Relaxed crystal structures

HoCu4Au (F-43m), relaxed in r2SCAN:
{"group": "F-43m", "cell": {"a": 7.035}, "sites": [["Ho", "4a", 0, 0, 0], ["Cu", "16e", 0.6242, 0.6242, 0.6242], ["Au", "4c", 0.25, 0.25, 0.25]]}

Cu2Zn (Fm-3m), relaxed in r2SCAN:
{"group": "Fm-3m", "cell": {"a": 10.937}, "sites": [["Zn", "4a", 0, 0, 0], ["Zn", "32f", 0.3362, 0.3362, 0.3362], ["Cu", "24e", 0.3333, 0, 0], ["Cu", "48h", 0, 0.166, 0.166]]}

PtCu22Au4 (F-43m), relaxed in r2SCAN:
{"group": "F-43m", "cell": {"a": 11.097}, "sites": [["Pt", "4a", 0, 0, 0], ["Au", "16e", 0.3391, 0.3391, 0.3391], ["Cu", "16e", 0.6674, 0.6674, 0.6674], ["Cu", "24f", 0.3329, 0, 0], ["Cu", "48h", 0.1665, 0.1665, 0.9931]]}

Cu2Be (Fm-3m), relaxed in r2SCAN:
{"group": "Fm-3m", "cell": {"a": 10.406}, "sites": [["Be", "4a", 0, 0, 0], ["Be", "32f", 0.3313, 0.3313, 0.3313], ["Cu", "24e", 0.3333, 0, 0], ["Cu", "48h", 0, 0.1685, 0.1685]]}

Cu22BeAl4 (F-43m), relaxed in r2SCAN:
{"group": "F-43m", "cell": {"a": 10.838}, "sites": [["Be", "4a", 0, 0, 0], ["Al", "16e", 0.3384, 0.3384, 0.3384], ["Cu", "16e", 0.6675, 0.6675, 0.6675], ["Cu", "24f", 0.3334, 0, 0], ["Cu", "48h", 0.1647, 0.1647, 0.9987]]}

Cu8Si (Fm-3m), relaxed in r2SCAN:
{"group": "Fm-3m", "cell": {"a": 14.307}, "sites": [["Si", "4b", 0.5, 0.5, 0.5], ["Si", "24d", 0, 0.25, 0.25], ["Cu", "8c", 0.25, 0.25, 0.25], ["Cu", "24e", 0.2482, 0, 0], ["Cu", "48h", 0, 0.1238, 0.1238], ["Cu", "48i", 0.5, 0.125, 0.125], ["Cu", "96k", 0.1248, 0.1248, 0.2497]]}

Cu20Be6Si (Fm-3m), relaxed in r2SCAN:
{"group": "Fm-3m", "cell": {"a": 10.533}, "sites": [["Si", "4a", 0, 0, 0], ["Cu", "32f", 0.3399, 0.3399, 0.3399], ["Be", "24e", 0.3377, 0, 0], ["Cu", "48h", 0, 0.1664, 0.1664]]}

Li4NiCu22 (F-43m), relaxed in r2SCAN:
{"group": "F-43m", "cell": {"a": 10.746}, "sites": [["Ni", "4a", 0, 0, 0], ["Li", "16e", 0.3375, 0.3375, 0.3375], ["Cu", "16e", 0.6659, 0.6659, 0.6659], ["Cu", "24f", 0.3331, 0, 0], ["Cu", "48h", 0.1656, 0.1656, 0.9999]]}

Cu16Be3Al2 (Fm-3m), relaxed in r2SCAN:
{"group": "Fm-3m", "cell": {"a": 14.208}, "sites": [["Be", "4b", 0.5, 0.5, 0.5], ["Al", "24d", 0, 0.25, 0.25], ["Be", "8c", 0.25, 0.25, 0.25], ["Be", "24e", 0.249, 0, 0], ["Cu", "48h", 0, 0.1228, 0.1228], ["Cu", "48i", 0.5, 0.1227, 0.1227], ["Cu", "96k", 0.1245, 0.1245, 0.25]]}

Cu2Be (Fd-3m), relaxed in r2SCAN:
{"group": "Fd-3m", "origin": 2, "cell": {"a": 9.976}, "sites": [["Cu", "16d", 0.5, 0.5, 0.5], ["Cu", "48f", 0.3142, 0.125, 0.125], ["Be", "32e", 0.2861, 0.2861, 0.2861]]}

Cu8Si (F-43m), relaxed in r2SCAN:
{"group": "F-43m", "cell": {"a": 14.303}, "sites": [["Si", "24f", 0.2484, 0, 0], ["Si", "4c", 0.25, 0.25, 0.25], ["Cu", "4d", 0.75, 0.75, 0.75], ["Cu", "4b", 0.5, 0.5, 0.5], ["Cu", "24g", -0.0011, 0.25, 0.25], ["Cu", "48h", 0.1237, 0.1237, 0.0001], ["Cu", "48h", 0.125, 0.125, 0.4999], ["Cu", "48h", 0.1249, 0.1249, 0.2497], ["Cu", "48h", 0.1244, 0.1244, 0.7503]]}
